Relaxed structures from a DFT study of Rh (Fm-3m); under a constant hydrostatic tension of 2 GPa, in tension along [111]

They can include metastable forms, forms that only their symmetry keeps from distorting, and reference structures, such as a clean host or a free molecule. Many lattices were held, and may come from another functional.

The crystal (Rh), relaxed in r2SCAN with its tensile strain held at 1% and its other strains free, under a hydrostatic tension of 2 GPa:
{"group": "R-3m", "cell": {"a": 2.688, "c": 6.664}, "sites": [["Rh", "3a", 0, 0, 0]]}

The crystal (Rh), relaxed in r2SCAN with its tensile strain held at 2.5% and its other strains free, under a hydrostatic tension of 2 GPa:
{"group": "R-3m", "cell": {"a": 2.681, "c": 6.763}, "sites": [["Rh", "3a", 0, 0, 0]]}

The crystal (Rh), relaxed in r2SCAN with its tensile strain held at 5% and its other strains free, under a hydrostatic tension of 2 GPa:
{"group": "R-3m", "cell": {"a": 2.67, "c": 6.928}, "sites": [["Rh", "3a", 0, 0, 0]]}

The crystal (Rh), relaxed in r2SCAN with its tensile strain held at 7.5% and its other strains free, under a hydrostatic tension of 2 GPa:
{"group": "R-3m", "cell": {"a": 2.66, "c": 7.093}, "sites": [["Rh", "3a", 0, 0, 0]]}

The crystal (Rh), relaxed in r2SCAN with its tensile strain held at 10% and its other strains free, under a hydrostatic tension of 2 GPa:
{"group": "R-3m", "cell": {"a": 2.651, "c": 7.258}, "sites": [["Rh", "3a", 0, 0, 0]]}

The crystal (Rh), relaxed in r2SCAN with its tensile strain held at 12.5% and its other strains free, under a hydrostatic tension of 2 GPa:
{"group": "R-3m", "cell": {"a": 2.642, "c": 7.423}, "sites": [["Rh", "3a", 0, 0, 0]]}

The crystal (Rh), relaxed in r2SCAN with its tensile strain held at 15% and its other strains free, under a hydrostatic tension of 2 GPa:
{"group": "R-3m", "cell": {"a": 2.634, "c": 7.588}, "sites": [["Rh", "3a", 0, 0, 0]]}

The crystal (Rh), relaxed in r2SCAN with its tensile strain held at 17.5% and its other strains free, under a hydrostatic tension of 2 GPa:
{"group": "R-3m", "cell": {"a": 2.626, "c": 7.753}, "sites": [["Rh", "3a", 0, 0, 0]]}

The crystal (Rh), relaxed in r2SCAN with its tensile strain held at 22.5% and its other strains free, under a hydrostatic tension of 2 GPa:
{"group": "R-3m", "cell": {"a": 2.614, "c": 8.083}, "sites": [["Rh", "3a", 0, 0, 0]]}

The crystal (Rh), relaxed in r2SCAN with its tensile strain held at 25% and its other strains free, under a hydrostatic tension of 2 GPa:
{"group": "R-3m", "cell": {"a": 2.608, "c": 8.248}, "sites": [["Rh", "3a", 0, 0, 0]]}

The crystal (Rh), relaxed in r2SCAN with its tensile strain held at 20% and its other strains free, under a hydrostatic tension of 2 GPa:
{"group": "R-3m", "cell": {"a": 2.62, "c": 7.918}, "sites": [["Rh", "3a", 0, 0, 0]]}

The crystal (Rh), relaxed in PBEsol with its tensile strain held at 1% and its other strains free, under a hydrostatic tension of 2 GPa:
{"group": "R-3m", "cell": {"a": 2.674, "c": 6.628}, "sites": [["Rh", "3a", 0, 0, 0]]}

The crystal (Rh), relaxed in PBEsol with its tensile strain held at 2.5% and its other strains free, under a hydrostatic tension of 2 GPa:
{"group": "R-3m", "cell": {"a": 2.666, "c": 6.727}, "sites": [["Rh", "3a", 0, 0, 0]]}

The crystal (Rh), relaxed in PBEsol with its tensile strain held at 5% and its other strains free, under a hydrostatic tension of 2 GPa:
{"group": "R-3m", "cell": {"a": 2.656, "c": 6.891}, "sites": [["Rh", "3a", 0, 0, 0]]}

The crystal (Rh), relaxed in PBEsol with its tensile strain held at 7.5% and its other strains free, under a hydrostatic tension of 2 GPa:
{"group": "R-3m", "cell": {"a": 2.646, "c": 7.055}, "sites": [["Rh", "3a", 0, 0, 0]]}

The crystal (Rh), relaxed in PBEsol with its tensile strain held at 10% and its other strains free, under a hydrostatic tension of 2 GPa:
{"group": "R-3m", "cell": {"a": 2.637, "c": 7.219}, "sites": [["Rh", "3a", 0, 0, 0]]}

The crystal (Rh), relaxed in PBEsol with its tensile strain held at 12.5% and its other strains free, under a hydrostatic tension of 2 GPa:
{"group": "R-3m", "cell": {"a": 2.629, "c": 7.383}, "sites": [["Rh", "3a", 0, 0, 0]]}

The crystal (Rh), relaxed in PBEsol with its tensile strain held at 15% and its other strains free, under a hydrostatic tension of 2 GPa:
{"group": "R-3m", "cell": {"a": 2.62, "c": 7.547}, "sites": [["Rh", "3a", 0, 0, 0]]}

The crystal (Rh), relaxed in PBEsol with its tensile strain held at 17.5% and its other strains free, under a hydrostatic tension of 2 GPa:
{"group": "R-3m", "cell": {"a": 2.613, "c": 7.711}, "sites": [["Rh", "3a", 0, 0, 0]]}

The crystal (Rh), relaxed in PBEsol with its tensile strain held at 22.5% and its other strains free, under a hydrostatic tension of 2 GPa:
{"group": "R-3m", "cell": {"a": 2.601, "c": 8.039}, "sites": [["Rh", "3a", 0, 0, 0]]}

The crystal (Rh), relaxed in PBEsol with its tensile strain held at 25% and its other strains free, under a hydrostatic tension of 2 GPa:
{"group": "R-3m", "cell": {"a": 2.594, "c": 8.203}, "sites": [["Rh", "3a", 0, 0, 0]]}

The crystal (Rh), relaxed in PBEsol with its tensile strain held at 20% and its other strains free, under a hydrostatic tension of 2 GPa:
{"group": "R-3m", "cell": {"a": 2.607, "c": 7.875}, "sites": [["Rh", "3a", 0, 0, 0]]}

The crystal (Rh), relaxed in RPBE with its tensile strain held at 1% and its other strains free, under a hydrostatic tension of 2 GPa:
{"group": "R-3m", "cell": {"a": 2.727, "c": 6.76}, "sites": [["Rh", "3a", 0, 0, 0]]}

The crystal (Rh), relaxed in RPBE with its tensile strain held at 2.5% and its other strains free, under a hydrostatic tension of 2 GPa:
{"group": "R-3m", "cell": {"a": 2.72, "c": 6.86}, "sites": [["Rh", "3a", 0, 0, 0]]}

The crystal (Rh), relaxed in RPBE with its tensile strain held at 5% and its other strains free, under a hydrostatic tension of 2 GPa:
{"group": "R-3m", "cell": {"a": 2.71, "c": 7.028}, "sites": [["Rh", "3a", 0, 0, 0]]}

The crystal (Rh), relaxed in RPBE with its tensile strain held at 7.5% and its other strains free, under a hydrostatic tension of 2 GPa:
{"group": "R-3m", "cell": {"a": 2.7, "c": 7.195}, "sites": [["Rh", "3a", 0, 0, 0]]}

The crystal (Rh), relaxed in RPBE with its tensile strain held at 10% and its other strains free, under a hydrostatic tension of 2 GPa:
{"group": "R-3m", "cell": {"a": 2.691, "c": 7.362}, "sites": [["Rh", "3a", 0, 0, 0]]}

The crystal (Rh), relaxed in RPBE with its tensile strain held at 12.5% and its other strains free, under a hydrostatic tension of 2 GPa:
{"group": "R-3m", "cell": {"a": 2.683, "c": 7.53}, "sites": [["Rh", "3a", 0, 0, 0]]}

The crystal (Rh), relaxed in RPBE with its tensile strain held at 15% and its other strains free, under a hydrostatic tension of 2 GPa:
{"group": "R-3m", "cell": {"a": 2.675, "c": 7.697}, "sites": [["Rh", "3a", 0, 0, 0]]}

The crystal (Rh), relaxed in RPBE with its tensile strain held at 17.5% and its other strains free, under a hydrostatic tension of 2 GPa:
{"group": "R-3m", "cell": {"a": 2.668, "c": 7.864}, "sites": [["Rh", "3a", 0, 0, 0]]}

The crystal (Rh), relaxed in RPBE with its tensile strain held at 22.5% and its other strains free, under a hydrostatic tension of 2 GPa:
{"group": "R-3m", "cell": {"a": 2.656, "c": 8.199}, "sites": [["Rh", "3a", 0, 0, 0]]}

The crystal (Rh), relaxed in RPBE with its tensile strain held at 25% and its other strains free, under a hydrostatic tension of 2 GPa:
{"group": "R-3m", "cell": {"a": 2.65, "c": 8.366}, "sites": [["Rh", "3a", 0, 0, 0]]}

The crystal (Rh), relaxed in RPBE with its tensile strain held at 20% and its other strains free, under a hydrostatic tension of 2 GPa:
{"group": "R-3m", "cell": {"a": 2.662, "c": 8.032}, "sites": [["Rh", "3a", 0, 0, 0]]}
